Relaxed crystal structures

Mg4MnSe5 (I-4), relaxed in r2SCAN+rVV10:
{"group": "I-4", "cell": {"a": 9.348, "c": 5.913}, "sites": [["Mg", "8g", 0.1002, 0.2994, 0.4993], ["Mn", "2a", 0, 0, 0], ["Se", "2c", 0, 0.5, 0.25], ["Se", "8g", 0.0988, 0.8013, 0.7525]]}

Mg4MnTe5 (I-4), relaxed in r2SCAN+rVV10:
{"group": "I-4", "cell": {"a": 10.139, "c": 6.414}, "sites": [["Mg", "8g", 0.1003, 0.299, 0.4995], ["Mn", "2a", 0, 0, 0], ["Te", "2c", 0, 0.5, 0.25], ["Te", "8g", 0.0981, 0.8026, 0.7545]]}

Mg4MnS5 (I-4), relaxed in r2SCAN+rVV10:
{"group": "I-4", "cell": {"a": 8.903, "c": 5.632}, "sites": [["Mg", "8g", 0.1003, 0.2994, 0.4993], ["Mn", "2a", 0, 0, 0], ["S", "2c", 0, 0.5, 0.25], ["S", "8g", 0.0988, 0.8013, 0.7525]]}

Ca4MnTe5 (I-4), relaxed in r2SCAN+rVV10:
{"group": "I-4", "cell": {"a": 10.867, "c": 6.924}, "sites": [["Ca", "8g", 0.1027, 0.2938, 0.4981], ["Mn", "2a", 0, 0, 0], ["Te", "2c", 0, 0.5, 0.25], ["Te", "8g", 0.0893, 0.8127, 0.7734]]}

Ca4MnSe5 (I-4), relaxed in r2SCAN+rVV10:
{"group": "I-4", "cell": {"a": 10.084, "c": 6.405}, "sites": [["Ca", "8g", 0.1026, 0.294, 0.4978], ["Mn", "2a", 0, 0, 0], ["Se", "2c", 0, 0.5, 0.25], ["Se", "8g", 0.0896, 0.8123, 0.7729]]}

Ca4MnS5 (I-4), relaxed in r2SCAN+rVV10:
{"group": "I-4", "cell": {"a": 9.647, "c": 6.139}, "sites": [["Ca", "8g", 0.1029, 0.2939, 0.4977], ["Mn", "2a", 0, 0, 0], ["S", "2c", 0, 0.5, 0.25], ["S", "8g", 0.089, 0.813, 0.7738]]}
